Relaxed point defects in AgCu2PSe4 (I-42m)

Each is one defect in a periodic cell, named by the atoms that it adds and removes. Nearby atoms may have rearranged, and its site needn't be the most stable one. Unless it was free, the lattice is the bulk crystal's, which may come from another functional.

One Se vacancy (Ag6Cu12P6Se23, charge -2), loosely relaxed in r2SCAN:
47
Lattice="-8.6852 2.8951 -5.1923 -2.8951 8.6852 5.1923 2.8951 8.6852 -5.1923" pbc="T T T"
Cu -5.796 8.824 -7.673
Se -4.526 7.071 -6.596
Se -7.224 16.088 -6.55
Se -1.28 10.158 -6.538
Se -7.112 10.25 -6.306
P -5.831 5.763 -5.27
P -5.66 11.721 -5.27
Ag -8.625 2.958 -5.156
P -0.002 11.548 -5.201
Ag -3.009 8.669 -5.144
P -5.896 17.33 -5.148
Ag -8.63 14.418 -5.045
Se -4.409 4.613 -3.878
Se -4.557 15.91 -3.86
Se -7.007 7.101 -3.811
Se -1.18 7.202 -3.835
Se 1.389 10.214 -3.768
Se -4.554 10.319 -3.815
Se -7.06 12.756 -3.763
Se -1.507 12.806 -3.839
Se -7.117 18.799 -3.743
Cu -5.228 2.639 -3.054
Cu -8.97 6.25 -3.024
Cu -2.76 5.876 -2.656
Cu -8.75 11.453 -2.691
Cu -0.176 14.409 -2.686
Cu -2.943 17.259 -2.698
Cu -5.803 8.742 -2.558
Cu -3.006 11.54 -2.464
Cu -5.813 14.373 -2.515
Cu 0.129 8.705 -2.414
Se -1.634 4.116 -1.531
Se -4.115 7.447 -1.482
Se -10.001 13.136 -1.497
Se -7.5 9.885 -1.378
Se -1.556 10.015 -1.315
Se -1.585 15.796 -1.31
Se -4.225 13.158 -1.223
Ag -0.117 5.553 0.019
P -2.866 8.688 -0.031
Ag -5.943 11.446 0.027
P -2.873 14.527 0.023
Ag -5.349 6.222 0.392
Se -1.672 7.287 1.304
Se -4.207 9.938 1.315
Se -1.567 13.289 1.374
Cu -2.863 11.571 2.453

One Ag vacancy (Ag5Cu12P6Se24, charge -1), loosely relaxed in r2SCAN:
47
Lattice="-8.6852 2.8951 -5.1923 -2.8951 8.6852 5.1923 2.8951 8.6852 -5.1923" pbc="T T T"
Cu -5.753 8.722 -7.863
Cu -2.912 11.52 -7.851
Cu -5.857 14.449 -7.864
Se -4.512 7.084 -6.574
Se -7.077 10.289 -6.579
Se -1.283 10.304 -6.578
Se -4.524 12.85 -6.596
Se -7.057 16.069 -6.563
P -5.818 5.784 -5.229
Ag -2.88 8.683 -5.214
P -5.806 11.59 -5.216
P 0.01 11.576 -5.171
Ag -2.915 14.445 -5.205
P -5.808 17.388 -5.165
Se 1.333 10.227 -4.01
Se -7.144 18.723 -4.004
Se -4.519 10.311 -3.863
Se -4.53 4.532 -3.841
Se -7.066 7.07 -3.836
Se -1.271 7.069 -3.831
Se -7.079 12.854 -3.823
Se -1.273 12.887 -3.814
Se -4.49 16.095 -3.833
Cu -2.892 5.783 -2.612
Cu -5.772 8.676 -2.599
Cu 0.042 8.731 -2.649
Cu -2.899 11.586 -2.608
Cu -5.777 14.472 -2.593
Cu -8.716 11.616 -2.541
Cu -0.028 14.507 -2.518
Cu -2.859 17.306 -2.524
Se -1.615 4.171 -1.36
Se -4.17 7.394 -1.359
Se -7.394 9.947 -1.357
Se -1.606 9.961 -1.369
Se -4.191 13.17 -1.34
Se -10.036 13.106 -1.204
Se -1.526 15.822 -1.174
Ag -0.009 5.784 -0.006
P -2.894 8.691 0.015
Ag -5.809 11.553 0.031
Ag -0.007 11.588 -0.004
P -2.88 14.494 -0.015
Se -1.621 7.411 1.37
Se -4.16 9.954 1.396
Se -1.636 13.191 1.369
Cu -2.827 11.547 2.66

One Cu vacancy (Ag6Cu11P6Se24, charge -1), relaxed in r2SCAN:
47
Lattice="-8.6852 2.8951 -5.1923 -2.8951 8.6852 5.1923 2.8951 8.6852 -5.1923" pbc="T T T"
Cu -5.79 8.689 -7.813
Cu -2.911 11.63 -7.717
Se -4.673 12.847 -6.651
Se -4.497 7.064 -6.559
Se -6.927 16.065 -6.648
Se -7.11 10.224 -6.509
Se -1.293 10.294 -6.549
Ag -3.022 14.394 -5.312
Ag -8.602 14.551 -5.294
P -5.78 5.807 -5.16
Ag -2.902 8.673 -5.186
P -5.789 11.562 -5.222
P -0.025 11.59 -5.161
Ag -8.624 8.57 -5.085
Ag 2.791 8.803 -5.108
Se -4.479 4.494 -3.853
Se -7.065 12.858 -3.858
Se -1.337 12.909 -3.867
Se -4.516 16.117 -3.875
Se -1.245 7.072 -3.811
Se -4.54 10.285 -3.829
Se -7.07 18.692 -3.843
Se -7.083 6.905 -3.742
Se 1.272 10.483 -3.738
Cu -5.846 8.63 -2.651
Cu -2.913 5.808 -2.589
Cu 0.103 8.705 -2.645
Cu -8.683 11.575 -2.621
Cu -2.884 11.554 -2.609
Cu -5.768 14.473 -2.624
Cu 0.023 14.409 -2.518
Se -4.201 7.409 -1.35
Se -7.386 9.985 -1.353
Se -1.58 9.95 -1.361
Se -4.161 13.194 -1.373
Se -1.624 4.187 -1.335
Se -9.947 13.177 -1.34
Se -1.584 15.775 -1.337
P -8.722 8.712 -0.034
P -2.884 8.686 0
Ag -5.762 11.569 -0.003
P -2.883 14.485 0
Se -1.61 13.174 1.328
Se -1.635 7.389 1.358
Se -4.148 9.973 1.37
Cu -5.791 8.691 2.585
Cu -2.877 11.583 2.643

One P vacancy (Ag6Cu12P5Se24, charge -5), loosely relaxed in r2SCAN:
47
Lattice="-8.6852 2.8951 -5.1923 -2.8951 8.6852 5.1923 2.8951 8.6852 -5.1923" pbc="T T T"
Ag -5.841 11.532 -10.185
Cu -5.931 8.773 -7.748
Se -1.309 10.31 -6.596
Se -4.604 12.714 -6.56
Se -7.046 16.044 -6.571
Se -4.533 7.147 -6.522
Se -7.027 10.355 -6.46
Ag -3.087 14.323 -5.397
P -5.805 5.864 -5.209
P -0.033 11.568 -5.171
Ag -2.961 8.837 -4.969
Ag -8.508 14.494 -4.87
Se -4.446 4.511 -3.991
Se -7.032 7.149 -3.854
Se -1.291 7.124 -3.908
Se -7.008 12.761 -3.886
Se -4.574 10.357 -3.832
Se -1.335 12.819 -3.826
Se -4.565 16.042 -3.844
Se 1.263 10.352 -3.726
Se -7.024 18.631 -3.738
Cu -2.891 5.818 -2.664
Cu -5.798 3.065 -2.614
Cu -8.497 5.736 -2.576
Cu 0.09 8.576 -2.55
Cu -5.582 8.687 -2.571
Cu -2.9 11.342 -2.576
Cu -8.669 11.763 -2.62
Cu -5.986 14.402 -2.613
Cu -2.942 17.341 -2.621
Se -4.142 13.199 -1.569
Se -7.428 9.935 -1.482
Se -1.624 4.211 -1.364
Se -1.574 15.768 -1.357
Se -10.062 13.193 -1.267
Se -4.193 7.27 -1.238
Se -1.506 9.945 -1.224
Ag 0.027 5.858 -0.248
Ag -5.731 11.546 -0.238
P -2.942 14.467 -0.069
P -8.683 8.694 -0.016
P -2.867 8.674 0.003
Se -4.227 9.983 1.335
Se -1.643 13.206 1.292
Se -1.616 7.432 1.402
Cu -2.866 5.733 2.559
Cu -2.915 11.591 2.576

One P vacancy (Ag6Cu12P5Se24, charge -4, atomic moments summing to 0.8 μB), relaxed in r2SCAN:
47
Lattice="-8.6852 2.8951 -5.1923 -2.8951 8.6852 5.1923 2.8951 8.6852 -5.1923" pbc="T T T"
Ag -5.829 11.562 -10.212
Cu -5.931 8.772 -7.759
Se -4.528 7.148 -6.552
Se -1.329 10.311 -6.586
Se -4.617 12.718 -6.551
Se -7.044 16.029 -6.58
Se -7.042 10.34 -6.462
Ag -3.062 14.327 -5.433
P -5.787 5.853 -5.207
P -0.036 11.565 -5.168
P -5.81 17.365 -5.186
Ag -3.012 8.842 -5.04
Ag -8.501 14.43 -4.994
Se -4.439 4.508 -3.977
Se -7.023 7.142 -3.876
Se -1.297 7.125 -3.9
Se -4.552 16.036 -3.861
Se -4.606 10.406 -3.802
Se -6.996 12.732 -3.826
Se -1.341 12.837 -3.84
Se 1.273 10.357 -3.726
Se -7.03 18.644 -3.737
Cu -5.806 3.076 -2.602
Cu -8.485 5.742 -2.578
Cu -2.889 5.811 -2.647
Cu 0.096 8.593 -2.555
Cu -5.6 8.707 -2.59
Cu -2.909 11.38 -2.578
Cu -8.65 11.703 -2.574
Cu -5.965 14.401 -2.612
Cu 0.02 14.415 -2.619
Cu -2.955 17.35 -2.612
Se -4.131 13.222 -1.505
Se -1.625 4.197 -1.355
Se -7.429 9.902 -1.438
Se -4.184 7.304 -1.267
Se -1.523 9.938 -1.266
Se -10.033 13.194 -1.29
Se -1.574 15.779 -1.35
Ag 0.006 5.861 -0.239
Ag -5.737 11.538 -0.206
P -2.876 8.675 0.018
P -2.922 14.488 -0.041
Se -1.622 13.189 1.281
Se -1.619 7.422 1.4
Se -4.22 9.981 1.352
Cu -2.906 11.597 2.586

One interstitial Se atom (Ag6Cu12P6Se25, charge -2), loosely relaxed in r2SCAN:
49
Lattice="-8.6852 2.8951 -5.1923 -2.8951 8.6852 5.1923 2.8951 8.6852 -5.1923" pbc="T T T"
Cu -2.85 11.631 -7.679
Cu -5.771 14.489 -7.656
Cu -5.402 8.674 -7.519
Se -1.127 10.339 -6.629
Se -6.893 10.279 -6.531
Se -4.433 12.921 -6.391
Se -7.188 16.003 -6.445
Se -4.268 7.04 -6.277
P -5.879 17.369 -5.157
P -5.811 5.857 -5.097
Ag -2.559 8.804 -5.127
P -5.755 11.58 -5.101
Ag -2.846 14.538 -4.911
Se -4.507 10.137 -3.91
Se 1.465 10.308 -3.875
Se -7.139 7.141 -3.813
Se -7.328 12.642 -3.836
Se -1.276 12.646 -3.796
Se -4.735 16.066 -3.77
Se -7.031 18.761 -3.787
Se -1.106 7.245 -3.669
Se -4.572 4.677 -3.648
Cu -6.145 14.167 -2.552
Cu -2.715 5.88 -2.547
Cu -5.713 8.596 -2.545
Cu 0.276 8.771 -2.504
Cu -0.129 14.373 -2.542
Cu -2.973 17.138 -2.537
Cu -3.009 11.252 -2.447
Cu -9.016 11.494 -2.302
Se -3.911 13.494 -2.264
Se -1.489 4.125 -1.524
Se -10.008 13.469 -1.534
Se -7.517 9.8 -1.438
Se -4.159 7.306 -1.286
Se -1.475 9.837 -1.248
Se -1.445 15.893 -1.196
Ag -6.777 12.167 -0.66
Se -4.25 11.831 -0.41
Ag 0.021 5.781 -0.151
Ag -11.28 11.718 -0.13
P -2.733 2.93 -0.023
P -2.828 8.566 0.063
P -2.769 14.543 0.131
Ag -0.196 11.661 0.214
Se -1.604 7.202 1.344
Se -4.124 9.696 1.486
Se -1.393 13.467 1.655
Cu -3.07 11.778 1.871

One interstitial Se atom (Ag6Cu12P6Se25, charge -1, atomic moments summing to 0.7 μB), loosely relaxed in r2SCAN:
49
Lattice="-8.6852 2.8951 -5.1923 -2.8951 8.6852 5.1923 2.8951 8.6852 -5.1923" pbc="T T T"
Cu -2.843 11.627 -7.69
Cu -5.786 14.482 -7.673
Cu -5.521 8.723 -7.613
Se -1.159 10.326 -6.613
Se -6.945 10.289 -6.525
Se -4.443 12.906 -6.423
Se -7.196 15.988 -6.448
Se -4.362 7.124 -6.323
P -5.881 17.339 -5.174
P -5.827 5.883 -5.112
Ag -2.664 8.819 -5.132
P -5.739 11.576 -5.112
Ag -2.829 14.472 -4.943
Se 1.427 10.302 -3.876
Se -7.119 7.136 -3.778
Se -1.147 7.16 -3.796
Se -4.466 10.243 -3.827
Se -7.213 12.683 -3.771
Se -1.269 12.663 -3.752
Se -4.704 16.021 -3.798
Se -7.015 18.744 -3.801
Se -4.582 4.641 -3.738
Cu -2.775 5.842 -2.623
Cu -5.683 8.629 -2.56
Cu 0.22 8.698 -2.595
Cu -0.064 14.398 -2.576
Cu -3.003 17.175 -2.582
Cu -6.081 14.288 -2.499
Cu -3.013 11.373 -2.29
Cu -8.962 11.532 -2.314
Se -3.884 13.601 -1.976
Se -1.544 4.171 -1.45
Se -7.529 9.77 -1.458
Se -10.007 13.469 -1.505
Se -4.157 7.292 -1.311
Se -1.485 9.791 -1.288
Se -1.422 15.927 -1.259
Ag -6.751 12.155 -0.743
Se -4.263 11.701 -0.196
Ag 0.06 5.75 -0.114
Ag -11.278 11.734 -0.077
P -2.782 2.919 -0.006
P -2.803 8.516 0.037
P -2.704 14.573 0.021
Ag -0.119 11.531 0.17
Se -1.546 7.22 1.354
Se -4.078 9.673 1.519
Se -1.387 13.385 1.516
Cu -3.122 11.822 2.023

One interstitial Ag atom (Ag7Cu12P6Se24, charge +1), relaxed in r2SCAN:
49
Lattice="-8.6852 2.8951 -5.1923 -2.8951 8.6852 5.1923 2.8951 8.6852 -5.1923" pbc="T T T"
Cu -5.761 8.733 -7.779
Cu -2.891 11.541 -7.764
Se -7.123 16.048 -6.571
Se -4.476 7.123 -6.541
Se -7.024 10.341 -6.549
Se -1.278 10.295 -6.488
Se -4.48 12.884 -6.541
P -5.835 17.341 -5.256
Ag -8.615 2.957 -5.2
P -5.777 5.872 -5.19
Ag -8.603 8.728 -5.224
P -5.76 11.62 -5.169
Ag -8.643 14.405 -5.176
Ag -2.93 8.686 -5.123
Se -4.534 16.077 -3.891
Se -7.062 18.654 -3.858
Se -7.051 7.137 -3.834
Se -1.15 7.204 -3.85
Se -4.492 10.346 -3.81
Se 1.35 10.361 -3.846
Se -7.027 12.868 -3.787
Se -1.244 12.892 -3.82
Se -4.556 4.657 -3.716
Cu -8.629 5.838 -2.584
Cu -2.775 5.954 -2.616
Cu -5.729 8.703 -2.581
Cu 0.105 8.791 -2.555
Cu -8.692 11.608 -2.608
Cu -2.874 11.615 -2.605
Cu -5.79 14.518 -2.583
Se -7.435 9.932 -1.407
Se -1.59 10.007 -1.373
Se -9.916 13.24 -1.359
Se -4.081 13.306 -1.422
Se -1.514 15.881 -1.415
Se -1.575 4.233 -1.336
Se -4.147 7.431 -1.328
P -2.778 14.608 -0.073
P -2.862 2.932 0.034
Ag -5.758 5.782 -0.01
P -2.834 8.711 -0.008
Ag -6.689 10.76 0.923
Ag -4.716 12.637 0.992
Se -1.552 7.412 1.305
Se -1.513 13.282 1.283
Se -4.049 9.942 1.46
Cu -5.858 8.702 2.542
Cu -2.848 5.84 2.564
Cu -2.756 11.717 2.612

One interstitial P atom (Ag6Cu12P7Se24, charge +3), relaxed in r2SCAN:
49
Lattice="-8.6852 2.8951 -5.1923 -2.8951 8.6852 5.1923 2.8951 8.6852 -5.1923" pbc="T T T"
Cu -5.711 8.784 -7.709
Cu -2.91 11.548 -7.73
Se -4.474 7.074 -6.576
Se -7.054 10.295 -6.462
Se -1.313 10.282 -6.518
Se -4.537 12.868 -6.544
Se -7.131 16.001 -6.496
P -5.896 5.89 -5.315
Ag -8.67 8.69 -5.174
Ag -2.997 8.716 -5.17
P -5.85 17.305 -5.181
P -5.769 11.609 -5.123
P -0.075 11.561 -5.097
Ag -8.66 14.318 -5.147
Se -1.124 7.267 -3.884
Se -7.06 18.682 -3.858
Se -4.713 4.593 -3.849
Se -7.089 7.083 -3.849
Se -4.504 10.333 -3.766
Se 1.314 10.323 -3.85
Se -1.299 12.901 -3.767
Se -4.488 16.082 -3.827
Se -7.001 12.867 -3.73
Cu -2.744 5.822 -2.873
Cu -8.693 5.825 -2.591
Cu -5.76 8.65 -2.612
Cu -8.701 11.608 -2.61
Cu 0.14 8.756 -2.51
Cu -2.937 11.664 -2.546
Cu -5.669 14.456 -2.514
Se -4.122 7.299 -1.484
Se -10.044 13.272 -1.511
Se -1.49 15.846 -1.454
Se -7.49 9.857 -1.407
Se -1.599 9.972 -1.407
Se -1.665 4.203 -1.227
Se -4.102 13.217 -1.16
P -2.809 8.581 -0.148
Ag -5.791 5.775 -0.038
Ag -11.504 11.654 -0.027
P -2.701 14.666 -0.03
Ag -6.363 11.113 0.499
P -4.664 12.687 1.242
Se -1.596 7.415 1.321
Se -4.14 9.864 1.264
Se -1.411 13.342 1.28
Cu -2.861 11.737 2.31
Cu -2.787 5.775 2.585
Cu -5.811 8.738 2.583

One interstitial P atom (Ag6Cu12P7Se24, charge +1), loosely relaxed in r2SCAN:
49
Lattice="-8.6852 2.8951 -5.1923 -2.8951 8.6852 5.1923 2.8951 8.6852 -5.1923" pbc="T T T"
Cu -5.958 8.514 -7.955
Cu -2.991 11.592 -7.757
Cu -5.818 14.444 -7.759
Se -7.066 10.246 -6.588
Se -7.061 16.245 -6.64
Se -4.565 7.085 -6.47
Se -1.359 10.337 -6.549
Se -4.524 12.877 -6.458
Ag -7.895 13.757 -6.17
Ag -3.128 8.898 -5.251
P -0.068 11.593 -5.176
P -5.853 5.812 -5.124
Ag 2.848 8.595 -5.136
P -5.803 11.577 -5.109
Ag -2.908 14.437 -5.075
Se 1.229 10.285 -3.861
Se -7.153 7.109 -3.808
Se -1.554 7.368 -3.847
Se -7.128 12.849 -3.825
Se -4.567 16.108 -3.835
Se -7.116 18.612 -3.784
Se -4.594 4.568 -3.737
Se -4.602 10.332 -3.703
Se -1.271 12.862 -3.736
P 0.583 5.095 -3.385
Cu -2.86 5.801 -2.564
Cu -3.017 11.722 -2.571
Cu -5.887 14.535 -2.592
Cu -5.841 8.62 -2.487
Cu -0.071 8.72 -2.478
Cu -8.734 11.583 -2.537
Cu -0.117 14.596 -2.539
Se -1.592 4.126 -1.369
Se -4.224 7.341 -1.282
Se -7.386 10.025 -1.281
Se -1.771 10.015 -1.337
Se -4.315 13.281 -1.293
Se -1.752 15.842 -1.328
Se -10.013 13.138 -1.229
Ag -0.067 5.842 -0.021
P -8.699 8.731 0.012
P -2.967 8.689 0.031
P -3.189 14.739 0.024
Ag -5.863 11.659 0.107
Se -0.832 12.404 0.956
Se -1.668 7.432 1.378
Se -4.189 9.995 1.397
Cu -2.71 11.618 2.468
Cu -5.884 8.769 2.565

One interstitial P atom (Ag6Cu12P7Se24, charge +2, atomic moments summing to 0.7 μB), relaxed in r2SCAN:
49
Lattice="-8.6852 2.8951 -5.1923 -2.8951 8.6852 5.1923 2.8951 8.6852 -5.1923" pbc="T T T"
Cu -2.894 11.532 -7.758
Cu -5.697 8.786 -7.742
Se -4.483 7.088 -6.58
Se -7.013 10.327 -6.51
Se -1.316 10.267 -6.503
Se -4.49 12.872 -6.517
Se -7.123 15.996 -6.489
P -5.93 5.948 -5.287
Ag -3.001 8.698 -5.162
P -5.837 17.315 -5.205
P -5.75 11.603 -5.124
P -0.065 11.567 -5.099
Ag -8.642 14.286 -5.13
Se -7.163 7.183 -3.875
Se -1.087 7.299 -3.903
Se 1.357 10.354 -3.863
Se -7.069 18.696 -3.895
Se -4.781 4.725 -3.786
Se -4.501 10.314 -3.76
Se -4.518 16.077 -3.82
Se -6.99 12.843 -3.717
Se -1.303 12.879 -3.747
Cu -2.755 5.861 -2.955
Cu -8.643 5.83 -2.557
Cu -5.748 8.629 -2.571
Cu -8.711 11.606 -2.583
Cu 0.172 8.8 -2.523
Cu -2.945 11.634 -2.516
Cu -5.678 14.442 -2.495
Se -4.082 7.29 -1.46
Se -10.043 13.308 -1.51
Se -1.524 15.849 -1.481
Se -7.438 9.888 -1.358
Se -1.577 9.953 -1.386
Se -1.704 4.179 -1.34
Se -4.131 13.187 -1.146
Ag 0.002 5.784 -0.143
P -2.753 8.543 -0.092
Ag -11.513 11.661 -0.084
Ag -5.767 5.808 -0.013
P -2.716 14.651 -0.041
Ag -6.563 11.013 0.801
Se -4.062 9.823 1.237
Se -1.505 7.321 1.314
P -4.753 12.639 1.25
Se -1.408 13.347 1.255
Cu -2.877 11.724 2.255
Cu -5.821 8.774 2.518
Cu -2.804 5.773 2.605

Se in place of one Ag atom (Ag5Cu12P6Se25, charge +1), loosely relaxed in r2SCAN:
48
Lattice="-8.6852 2.8951 -5.1923 -2.8951 8.6852 5.1923 2.8951 8.6852 -5.1923" pbc="T T T"
Cu -5.773 8.717 -7.88
Se -4.492 7.094 -6.606
Se -7.08 10.298 -6.622
Se -1.264 10.315 -6.627
Se -4.54 12.868 -6.584
Se -7.1 16.046 -6.574
Ag -2.844 8.718 -5.247
P -5.81 11.578 -5.239
Ag -2.912 14.427 -5.198
Se -8.21 3.258 -5.104
P -5.703 5.915 -5.113
Se -1.336 7.049 -3.851
Se -4.516 10.29 -3.914
Se 1.207 10.348 -3.918
Se -7.08 12.851 -3.854
Se -6.981 18.631 -3.893
Se -4.488 4.545 -3.838
Se -7.079 7.112 -3.826
Se -1.318 12.879 -3.785
Se -4.49 16.062 -3.811
Cu -0.016 8.686 -2.667
Cu -8.692 11.51 -2.679
Cu -5.776 2.932 -2.598
Cu -8.73 5.786 -2.644
Cu -2.913 5.815 -2.557
Cu -5.76 8.715 -2.61
Cu -2.957 11.572 -2.613
Cu -5.77 14.436 -2.599
Cu -0.085 14.497 -2.507
Cu -2.859 17.262 -2.508
Se -7.395 9.94 -1.378
Se -1.635 9.955 -1.389
Se -9.865 13.243 -1.405
Se -1.609 4.214 -1.344
Se -4.216 7.402 -1.346
Se -4.271 13.093 -1.321
Se -1.626 15.722 -1.147
P -8.64 8.589 -0.067
P -2.965 2.964 -0.042
Ag 0.01 5.853 -0.021
P -2.905 8.673 -0.001
Ag -0.06 11.553 0.007
P -2.985 14.407 0.006
Ag -5.832 11.468 0.065
Se -1.668 7.364 1.356
Se -4.178 9.902 1.4
Se -1.662 13.169 1.383
Cu -2.942 11.545 2.607

Se in place of one Cu atom (Ag6Cu11P6Se25, charge +1), loosely relaxed in r2SCAN:
48
Lattice="-8.6852 2.8951 -5.1923 -2.8951 8.6852 5.1923 2.8951 8.6852 -5.1923" pbc="T T T"
Cu -5.688 8.587 -7.812
Cu -2.969 11.571 -7.761
Se -6.952 10.223 -6.603
Se -1.353 10.268 -6.597
Se -7.244 16.199 -6.598
Se -4.533 12.784 -6.486
P -0.092 11.566 -5.254
P -5.729 5.865 -5.215
Ag -2.925 8.65 -5.23
Ag -2.947 14.338 -5.154
Ag -8.559 14.385 -5.176
Ag -8.668 2.978 -5.139
P -5.696 11.492 -5.148
Se -6.822 7.481 -4.136
Se -7.051 18.615 -3.867
Se -4.593 4.564 -3.784
Se -1.315 7.027 -3.84
Se 1.02 10.11 -3.833
Se -4.427 10.248 -3.769
Se -7.005 12.763 -3.799
Se -1.272 12.826 -3.801
Se -4.437 16.079 -3.801
Se -9.083 6.261 -3.197
Cu -2.916 5.797 -2.585
Cu -2.851 11.549 -2.555
Cu -5.666 14.368 -2.648
Cu -0.166 14.59 -2.638
Cu -8.675 11.561 -2.543
Cu -0.099 8.441 -2.367
Cu -5.663 8.712 -2.436
Se -1.641 4.104 -1.426
Se -7.272 15.665 -1.443
Se -1.605 9.933 -1.283
Se -7.345 9.975 -1.306
Se -4.119 13.137 -1.328
Se -9.94 13.202 -1.315
Se -1.625 15.826 -1.279
Se -4.172 7.323 -1.244
Ag -0.225 5.991 -0.272
P -2.874 14.451 0.032
P -8.565 8.697 0.066
P -2.922 8.693 0.062
Ag -5.817 11.672 0.087
Se -1.558 13.171 1.332
Se -1.633 7.434 1.407
Se -4.166 10.011 1.387
Cu -5.754 8.72 2.615
Cu -2.806 11.576 2.612

Se in place of one P atom (Ag6Cu12P5Se25, charge +1), relaxed in r2SCAN:
48
Lattice="-8.6852 2.8951 -5.1923 -2.8951 8.6852 5.1923 2.8951 8.6852 -5.1923" pbc="T T T"
Cu -5.829 8.624 -7.886
Se -4.404 12.924 -6.823
Se -7.148 10.168 -6.721
Se -1.278 10.265 -6.582
Se -7.094 16.041 -6.557
Se -4.523 7.127 -6.522
Ag -2.949 14.42 -5.281
P -5.809 5.838 -5.189
Ag -2.92 8.75 -5.175
Se -5.808 11.614 -5.19
P -0.036 11.594 -5.207
P -5.799 17.321 -5.195
Ag 2.862 8.647 -5.147
Ag -8.63 14.43 -5.127
Se -4.483 4.551 -3.884
Se -1.306 7.082 -3.865
Se -7.048 7.165 -3.861
Se 1.25 10.336 -3.852
Se -1.302 12.889 -3.853
Se -4.493 16.057 -3.854
Se -7.049 18.611 -3.843
Se -4.44 10.267 -3.662
Se -7.155 12.935 -3.576
Cu -5.688 2.891 -2.68
Cu -8.652 5.848 -2.677
Cu -2.894 5.797 -2.618
Cu 0.016 8.651 -2.634
Cu 0.016 14.456 -2.596
Cu -2.885 17.339 -2.61
Cu -5.72 8.658 -2.515
Cu -8.764 11.6 -2.502
Cu -2.834 11.569 -2.536
Cu -5.798 14.531 -2.518
Se -1.634 4.178 -1.362
Se -1.598 15.739 -1.354
Se -4.145 7.37 -1.32
Se -7.425 9.926 -1.349
Se -1.555 9.957 -1.327
Se -10.028 13.206 -1.295
Se -4.185 13.18 -1.344
Ag -0.056 5.821 -0.045
P -2.888 8.706 0.028
Ag -5.81 11.537 -0.03
P -2.907 14.485 -0.008
Se -1.657 13.154 1.321
Se -1.622 7.416 1.38
Se -4.175 9.973 1.371
Cu -2.907 11.58 2.622

Ag in place of one Se atom (Ag7Cu12P6Se23, charge +1), relaxed in r2SCAN:
48
Lattice="-8.6852 2.8951 -5.1923 -2.8951 8.6852 5.1923 2.8951 8.6852 -5.1923" pbc="T T T"
Cu -5.806 8.733 -7.761
Ag -4.356 13.025 -6.915
Se -4.549 7.02 -6.569
Se -1.285 10.18 -6.488
Se -7.068 10.272 -6.468
Se -7.18 16.075 -6.497
P -5.702 11.68 -5.286
P -5.816 5.743 -5.222
Ag 2.851 8.653 -5.181
Ag -8.641 8.566 -5.066
Ag -3.002 8.605 -5.145
Ag -8.734 14.407 -5.079
Se -4.505 10.341 -3.887
Se -4.553 16.038 -3.864
Se -1.25 7.12 -3.83
Se 1.237 10.295 -3.834
Se -7.03 12.843 -3.843
Se -1.349 12.812 -3.85
Se -7.064 18.647 -3.816
Se -4.495 4.587 -3.746
Se -6.976 7.026 -3.697
Cu -5.386 2.648 -2.917
Cu -8.948 6.164 -2.939
Cu -8.69 11.575 -2.662
Cu -2.806 5.862 -2.562
Cu -5.766 8.808 -2.583
Cu -2.939 11.548 -2.556
Cu -5.782 14.427 -2.573
Cu -0.065 14.444 -2.643
Cu -2.914 17.306 -2.637
Cu 0.052 8.663 -2.504
Se -1.607 4.173 -1.365
Se -4.161 7.465 -1.407
Se -7.43 9.98 -1.365
Se -9.995 13.127 -1.356
Se -1.601 9.97 -1.335
Se -4.203 13.156 -1.317
Se -1.627 15.728 -1.348
P -2.918 2.899 -0.034
P -8.698 8.672 -0.031
P -2.888 8.705 0.008
P -2.914 14.467 0.02
Ag -5.614 5.954 0.14
Ag -5.869 11.585 0.084
Se -1.644 7.381 1.341
Se -4.185 9.953 1.371
Se -1.626 13.218 1.384
Cu -2.874 11.561 2.588

Ag in place of one Se atom (Ag7Cu12P6Se23, charge -1), loosely relaxed in r2SCAN:
48
Lattice="-8.6852 2.8951 -5.1923 -2.8951 8.6852 5.1923 2.8951 8.6852 -5.1923" pbc="T T T"
Cu -5.837 8.787 -7.717
Ag -4.745 12.56 -7.106
Se -4.469 7.111 -6.605
Se -1.493 10.299 -6.607
Se -7.169 16.058 -6.581
Se -7.098 10.084 -6.17
Ag -3.213 14.215 -5.467
P -5.8 5.874 -5.272
P -0.048 11.48 -5.248
P -5.869 17.323 -5.215
Ag -2.929 8.613 -5.083
P -5.669 11.509 -5.075
Ag -8.608 14.347 -5.101
Se -1.428 12.901 -4.052
Se -4.523 16 -3.983
Se -7.107 18.674 -3.874
Se -4.453 4.71 -3.85
Se -1.074 7.248 -3.765
Se -6.9 7.267 -3.825
Se -4.428 10.264 -3.654
Se -6.998 12.777 -3.708
Se 1.856 10.065 -3.45
Cu -5.441 2.81 -3.081
Cu -8.648 6.2 -2.848
Cu -2.822 6.074 -2.676
Cu -8.732 11.605 -2.556
Cu -2.814 11.651 -2.557
Cu -5.723 14.458 -2.576
Cu -3.056 17.401 -2.638
Cu 0.297 8.736 -2.261
Cu -5.7 8.78 -2.341
Se -1.818 4.198 -1.512
Se -1.671 15.763 -1.464
Se -10.016 13.283 -1.412
Se -7.472 9.962 -1.328
Se -1.553 9.96 -1.348
Se -4.167 13.188 -1.276
Se -4.183 7.363 -1.21
P -2.888 8.718 0.034
P -2.873 14.536 0.02
Ag -0.279 5.473 0.129
Ag -5.864 11.564 0.083
Se -1.565 13.241 1.327
Se -1.632 7.425 1.387
Se -4.188 9.973 1.405
Cu -2.981 5.73 2.461
Cu -2.962 11.694 2.567
Ag -2.936 8.631 5.027
